Relaxed surfaces of Hf3NbCo8 (R3m)

Miller indices refer to the conventional cell with roughly a = 4.8 Å, c = 23.7 Å. A slab's termination, or an adsorbate's site, needn't be the most stable one. Unless it was free, the lattice is the bulk crystal's, which may come from another functional.

A (11-23) slab (40 Co, 15 Hf and 5 Nb atoms, net moment 47.5 μB), relaxed in r2SCAN with the first 24 atoms held:
60
Lattice="8.4056 0 0 -1.4009 8.2815 0 0 0 26.1695" pbc="T T F"
Nb 1.401 6.007 11.001
Co 4.203 6.416 11.126
Hf 7.005 6.844 11.258
Co 4.203 0.035 11.709
Co -0.701 4.178 11.709
Co 3.502 4.178 11.71
Hf 0 1.442 12.14
Co 2.802 1.929 12.289
Hf 5.604 2.464 12.453
Co 1.401 3.823 12.869
Co 0.701 7.961 12.868
Co 4.903 7.961 12.869
Nb 5.604 5.296 13.321
Co 0 5.705 13.446
Hf 2.802 6.133 13.578
Co 3.502 3.467 14.029
Co 7.705 3.467 14.03
Co 7.004 7.605 14.029
Hf 4.203 0.731 14.46
Co 7.005 1.218 14.609
Hf 1.401 1.753 14.773
Co 5.604 3.112 15.189
Co 0.701 7.25 15.189
Co 4.903 7.25 15.188
Hf -0.009 2.651 7.658
Co 2.785 3.147 7.978
Hf 5.492 4.019 7.963
Co 6.118 1.235 8.234
Co 2.13 0.988 8.261
Co 1.378 5.112 8.489
Nb 5.716 6.936 8.752
Hf 2.791 7.472 8.798
Co -0.039 7.076 8.902
Co -0.765 4.852 9.26
Co 3.531 4.949 9.34
Co 0.007 0.772 9.373
Hf 4.19 2.089 9.856
Co 6.998 2.628 9.972
Hf 1.407 3.156 10.194
Co 6.301 0.389 10.526
Co 5.615 4.534 10.54
Co 2.124 0.351 10.569
Nb 1.451 4.585 15.642
Co 4.194 5.009 15.728
Hf 7.029 5.495 15.869
Co 7.676 2.724 16.332
Co 3.528 2.808 16.332
Co 2.81 6.921 16.378
Hf 0.086 0.107 17.001
Co 2.77 0.555 16.961
Hf 5.483 0.842 17.235
Co 1.417 2.5 17.448
Co 4.88 6.51 17.47
Co 0.72 6.61 17.51
Nb 5.591 3.814 17.798
Co 0.103 4.367 17.878
Hf 2.801 4.966 18.204
Co 6.901 6.006 18.371
Co 7.438 2.171 18.502
Co 3.616 2.328 18.543

A (01-18) slab (40 Co, 15 Hf and 5 Nb atoms, net moment 47.8 μB), relaxed in r2SCAN with the first 16 atoms held:
60
Lattice="4.853 0 0 0 13.7223 0 0 0 27.1334" pbc="T T F"
Co 2.426 0.871 12.356
Co 0 4.303 12.358
Co 2.426 7.734 12.359
Co 0 11.159 12.35
Hf 2.426 10.273 13.524
Hf 0 1.721 13.559
Hf 2.426 3.481 13.623
Co 1.213 6.018 13.571
Co 3.64 6.018 13.571
Nb 0 8.623 13.617
Co 1.213 12.877 13.569
Co 3.64 12.877 13.569
Co 2.426 0.87 14.783
Co 0 4.301 14.784
Co 2.426 7.726 14.775
Co 0 11.161 14.782
Co 2.426 0.829 7.689
Co 0 3.873 7.72
Nb 0 1.604 8.704
Hf 2.426 3.459 8.664
Hf 0 8.554 8.802
Hf 2.426 10.565 8.814
Co 1.172 12.906 8.803
Co 3.681 12.906 8.803
Co 1.202 6.034 8.952
Co 3.651 6.034 8.952
Co 2.426 7.86 9.796
Co 0 11.112 9.823
Co 2.426 0.953 9.94
Co 0 4.26 9.928
Co 1.211 2.58 11.149
Co 3.642 2.58 11.149
Co 1.215 9.463 11.132
Co 3.638 9.463 11.132
Hf 0 13.698 11.123
Hf 2.426 5.14 11.159
Hf 0 6.937 11.239
Nb 2.426 12.04 11.189
Hf 0 6.863 15.93
Hf 0 0.033 15.996
Co 1.229 2.615 16.005
Co 3.624 2.615 16.005
Nb 2.426 5.126 16.044
Co 1.204 9.429 16.039
Co 3.649 9.429 16.039
Hf 2.426 11.983 15.988
Co 0 4.286 17.152
Co 2.426 7.74 17.189
Co 2.426 1.035 17.357
Co 0 11.04 17.362
Nb 0 1.788 18.224
Co 1.218 12.898 18.152
Co 3.635 12.898 18.152
Co 1.215 5.975 18.357
Co 3.638 5.975 18.357
Hf 2.426 10.292 18.415
Hf 2.426 3.577 18.531
Hf 0 8.347 18.552
Co 0 4.18 19.49
Co 2.426 7.718 19.528

A (0 1 -1 11) slab (48 Co, 18 Hf and 6 Nb atoms, net moment 57.5 μB), relaxed in r2SCAN with the first 29 atoms held:
72
Lattice="4.853 0 0 2.4265 17.3254 0 0 0 27.0115" pbc="T T F"
Co 2.426 13.256 11.341
Hf 4.853 5.476 11.527
Co 1.213 7.995 11.831
Co 3.64 7.995 11.831
Co 4.853 16.656 11.828
Nb 2.426 10.568 12.241
Co 4.853 2.728 12.311
Hf 4.853 12.214 12.38
Co 2.426 6.126 12.791
Co 3.64 14.787 12.789
Co 6.066 14.787 12.789
Hf 0 0.003 13.138
Co 4.853 9.518 13.262
Hf 2.426 1.738 13.448
Co 2.426 12.918 13.749
Co 1.213 4.256 13.752
Co 3.64 4.256 13.752
Nb 4.853 6.83 14.162
Co 4.853 16.316 14.231
Hf 2.426 8.476 14.301
Co 4.853 2.387 14.712
Co 3.64 11.049 14.709
Co 6.066 11.049 14.709
Hf 4.853 13.591 15.059
Co 2.426 5.779 15.183
Hf 2.426 15.325 15.369
Co 1.213 0.518 15.672
Co 3.64 0.518 15.672
Co 4.853 9.179 15.67
Co 4.853 3.269 7.661
Hf 4.853 12.75 7.837
Co 3.662 15.388 8.275
Co 6.044 15.388 8.275
Hf 2.426 2.502 8.503
Nb 4.853 0.684 8.558
Co 4.853 10.048 8.582
Co 2.426 13.508 8.899
Co 1.191 4.918 9.124
Co 3.662 4.918 9.124
Hf 4.853 7.415 9.284
Co 4.853 17.173 9.297
Hf 2.426 9.335 9.527
Co 4.853 3.022 9.95
Co 3.642 11.698 9.898
Co 6.064 11.698 9.898
Co 2.426 6.556 10.277
Nb 4.853 14.27 10.257
Hf 2.426 15.953 10.515
Co 1.225 1.211 10.871
Co 3.628 1.211 10.871
Co 4.853 9.854 10.902
Hf 2.426 3.723 11.254
Nb 2.426 3.035 16.063
Hf 4.853 4.746 16.192
Co 2.426 12.509 16.165
Co 1.206 7.308 16.648
Co 3.647 7.308 16.648
Co 4.853 16.099 16.819
Co 4.853 2.016 17.05
Hf 2.426 9.675 17.107
Hf 4.853 11.582 17.292
Co 3.626 14.189 17.43
Co 6.08 14.189 17.43
Co 2.426 5.501 17.649
Nb 2.426 16.738 17.794
Co 4.853 8.887 17.995
Hf 2.426 1.185 18.286
Co 2.426 12.084 18.347
Co 1.171 3.679 18.382
Co 3.682 3.679 18.382
Hf 4.853 6.209 18.757
Co 4.853 1.677 19.33

A (02-21) slab (40 Co, 15 Hf and 5 Nb atoms, net moment 44.5 μB), relaxed in r2SCAN with the first 24 atoms held:
60
Lattice="4.853 0 0 -2.4265 15.8979 0 0 0 25.6018" pbc="T T F"
Hf 2.426 2.614 10.769
Co 2.426 7.055 11.162
Hf 2.426 11.565 11.561
Co 1.213 5.032 11.686
Co 3.64 5.032 11.686
Co 0 12.981 11.686
Nb 2.426 14.516 11.822
Co 0 2.998 12.21
Hf 0 7.377 12.597
Co 1.213 0.962 12.733
Co 3.64 0.962 12.733
Co 2.426 8.911 12.733
Hf 0 10.377 12.862
Co 0 14.819 13.255
Hf 2.426 3.431 13.654
Co 0 4.847 13.78
Co -1.213 12.796 13.78
Co 1.213 12.796 13.78
Nb 2.426 6.382 13.915
Co 2.426 10.762 14.303
Hf 2.426 15.141 14.69
Co 2.426 0.777 14.826
Co -1.213 8.726 14.826
Co 1.213 8.726 14.826
Co 1.18 5.575 7.716
Co 3.673 5.575 7.716
Co 2.426 3.482 8.049
Hf 2.426 7.83 8.427
Co 0 9.177 8.587
Co 1.195 1.422 8.688
Co 3.658 1.422 8.688
Hf 2.426 10.892 8.684
Hf 0 3.775 9.291
Co 2.426 15.097 9.351
Co 2.426 5.241 9.645
Co -1.204 13.092 9.616
Co 1.204 13.092 9.616
Nb 0 6.747 9.734
Co 0 11.069 10.029
Hf 0 15.436 10.348
Co -1.232 9.096 10.632
Co 1.232 9.096 10.632
Co 0 1.193 10.667
Hf 0 2.255 14.964
Co 0 6.683 15.347
Hf 0 11.307 15.703
Co 1.217 4.632 15.843
Co 3.636 4.632 15.843
Co 2.426 12.517 15.937
Nb 0 14.244 16.147
Co 2.426 2.661 16.51
Hf 2.426 7.02 16.777
Co 1.233 0.611 16.931
Co 3.62 0.611 16.931
Co 0 8.548 16.904
Hf 2.426 10.019 16.921
Co 2.426 14.483 17.133
Hf 0 2.872 17.839
Nb 0 5.817 17.823
Co 2.426 4.682 17.922

A (11-20) slab (40 Co, 15 Hf and 5 Nb atoms, net moment 45 μB), relaxed in r2SCAN:
60
Lattice="8.4056 0 0 2.8019 7.918 0 0 0 27.1322" pbc="T T F"
Co 2.111 1.344 7.695
Co 3.679 5.645 7.71
Hf 8.605 3.181 8.628
Hf 8.369 0.07 8.684
Hf 5.507 3.915 8.67
Co 2.817 3.516 8.772
Nb 5.582 6.962 8.818
Co 4.195 1.512 8.912
Co 9.853 5.515 8.872
Co 8.373 7.426 8.963
Co 6.356 1.582 9.785
Co 7.599 5.409 9.759
Co 2.028 1.514 9.949
Co 3.554 5.502 9.968
Co 8.386 1.537 11.119
Co 6.996 3.503 11.075
Co 5.605 5.454 11.144
Nb 9.867 7.053 11.079
Hf 4.197 2.975 11.174
Hf 9.781 4.089 11.178
Co 4.201 7.464 11.162
Hf 7.003 7.865 11.183
Co 6.286 1.536 12.34
Co 7.695 5.479 12.331
Co 2.073 1.523 12.364
Co 3.499 5.482 12.368
Co 4.185 1.513 13.566
Hf 8.39 2.983 13.566
Co 2.785 3.503 13.566
Hf 5.607 4.065 13.566
Co 9.793 5.496 13.566
Nb 5.53 7.01 13.566
Co 8.389 7.462 13.566
Hf 11.12 7.899 13.566
Co 2.073 1.523 14.768
Co 6.286 1.536 14.792
Co 3.499 5.482 14.764
Co 7.695 5.479 14.802
Hf 7.003 7.865 15.95
Co 8.386 1.537 16.014
Hf 4.197 2.975 15.958
Hf 9.781 4.089 15.954
Co 5.605 5.454 15.988
Co 4.201 7.464 15.97
Co 6.996 3.503 16.057
Nb 9.867 7.053 16.053
Co 2.028 1.514 17.184
Co 3.554 5.502 17.164
Co 6.356 1.582 17.347
Co 7.599 5.409 17.373
Co 4.195 1.512 18.22
Co 8.373 7.426 18.169
Co 9.853 5.515 18.261
Nb 5.582 6.962 18.314
Hf 8.369 0.07 18.448
Co 2.817 3.516 18.36
Hf 8.605 3.181 18.504
Hf 5.507 3.915 18.462
Co 2.111 1.344 19.438
Co 3.679 5.645 19.422

A (0 1 -1 11) slab (48 Co, 18 Hf and 6 Nb atoms, net moment 59.2 μB), relaxed in r2SCAN with the first 27 atoms held:
72
Lattice="4.853 0 0 2.4265 17.3254 0 0 0 26.4002" pbc="T T F"
Hf 2.426 3.742 11.217
Co 2.426 13.256 11.341
Hf 4.853 5.476 11.527
Co 1.213 7.995 11.831
Co 3.64 7.995 11.831
Co 4.853 16.656 11.828
Nb 2.426 10.568 12.241
Co 4.853 2.728 12.311
Hf 4.853 12.214 12.38
Co 2.426 6.126 12.791
Co 3.64 14.787 12.789
Co 6.066 14.787 12.789
Hf 0 0.003 13.138
Co 4.853 9.518 13.262
Hf 2.426 1.738 13.448
Co 2.426 12.918 13.749
Co 1.213 4.256 13.752
Co 3.64 4.256 13.752
Nb 4.853 6.83 14.162
Co 4.853 16.316 14.231
Hf 2.426 8.476 14.301
Co 4.853 2.387 14.712
Co 3.64 11.049 14.709
Co 6.066 11.049 14.709
Hf 4.853 13.591 15.059
Co 2.426 5.779 15.183
Hf 2.426 15.325 15.369
Co 4.853 3.229 7.619
Hf 4.853 12.783 7.831
Co 2.426 6.737 8.123
Co 3.663 15.394 8.278
Co 6.043 15.394 8.278
Hf 2.426 2.514 8.479
Nb 4.853 0.694 8.566
Co 4.853 10.087 8.575
Co 2.426 13.518 8.898
Co 1.199 4.896 8.982
Co 3.654 4.896 8.982
Hf 4.853 7.379 9.224
Co 4.853 17.171 9.306
Hf 2.426 9.279 9.53
Co 4.853 3.046 9.948
Co 3.636 11.693 9.886
Co 6.07 11.693 9.886
Nb 4.853 14.269 10.258
Co 2.426 6.504 10.394
Hf 2.426 15.958 10.518
Co 1.225 1.223 10.867
Co 3.628 1.223 10.867
Co 4.853 9.846 10.883
Co 1.218 0.522 15.694
Co 3.635 0.522 15.694
Co 4.853 9.195 15.658
Nb 2.426 3.059 16.072
Hf 4.853 4.781 16.192
Co 2.426 12.5 16.153
Co 1.213 7.349 16.644
Co 3.64 7.349 16.644
Co 4.853 16.038 16.745
Hf 2.426 9.733 17.091
Co 4.853 1.963 17.172
Hf 4.853 11.619 17.305
Co 3.66 14.175 17.502
Co 6.046 14.175 17.502
Co 2.426 5.558 17.653
Nb 2.426 16.53 17.85
Co 4.853 8.964 17.973
Hf 2.426 1.086 18.142
Co 1.187 3.69 18.257
Co 3.666 3.69 18.257
Co 2.426 12.334 18.377
Hf 4.853 6.325 18.728

A (01-18) slab (40 Co, 15 Hf and 5 Nb atoms, net moment 47.5 μB), relaxed in r2SCAN with the first 24 atoms held:
60
Lattice="4.853 0 0 0 13.7223 0 0 0 25.96" pbc="T T F"
Co 2.426 0.878 11.184
Co 0 4.309 11.185
Co 2.426 7.734 11.176
Co 0 11.169 11.183
Hf 0 0.057 12.449
Co 1.213 2.593 12.397
Co 3.64 2.593 12.397
Nb 2.426 5.198 12.443
Hf 0 6.848 12.35
Co 1.213 9.453 12.395
Co 3.64 9.453 12.395
Hf 2.426 12.018 12.385
Co 2.426 0.877 13.61
Co 0 4.301 13.601
Co 2.426 7.736 13.608
Co 0 11.168 13.609
Hf 2.426 3.415 14.775
Co 1.213 6.02 14.82
Co 3.64 6.02 14.82
Hf 0 8.586 14.81
Co 1.213 12.883 14.822
Co 3.64 12.883 14.822
Nb 0 1.766 14.868
Hf 2.426 10.346 14.874
Hf 0 0.017 7.554
Hf 2.426 5.121 7.639
Hf 0 7.094 7.649
Nb 2.426 11.908 7.704
Co 1.193 2.584 7.839
Co 3.66 2.584 7.839
Co 1.239 9.503 7.778
Co 3.614 9.503 7.778
Co 0 4.446 8.637
Co 2.426 7.646 8.645
Co 2.426 0.798 8.662
Co 0 11.246 8.683
Hf 0 1.717 10.002
Co 1.215 6.028 9.967
Co 3.638 6.028 9.967
Nb 0 8.615 10.015
Hf 2.426 10.269 9.993
Co 1.211 12.891 9.956
Co 3.642 12.891 9.956
Hf 2.426 3.485 10.061
Co 2.426 0.846 16.009
Co 0 4.349 16.031
Co 2.426 7.69 16.038
Co 0 11.218 16.021
Hf 0 0.042 17.243
Co 1.208 2.555 17.194
Co 3.645 2.555 17.194
Co 1.22 9.475 17.218
Co 3.633 9.475 17.218
Hf 2.426 5.043 17.305
Hf 0 6.994 17.341
Nb 2.426 11.895 17.321
Co 2.426 0.604 18.253
Co 0 4.274 18.321
Co 2.426 7.708 18.339
Co 0 11.227 18.311
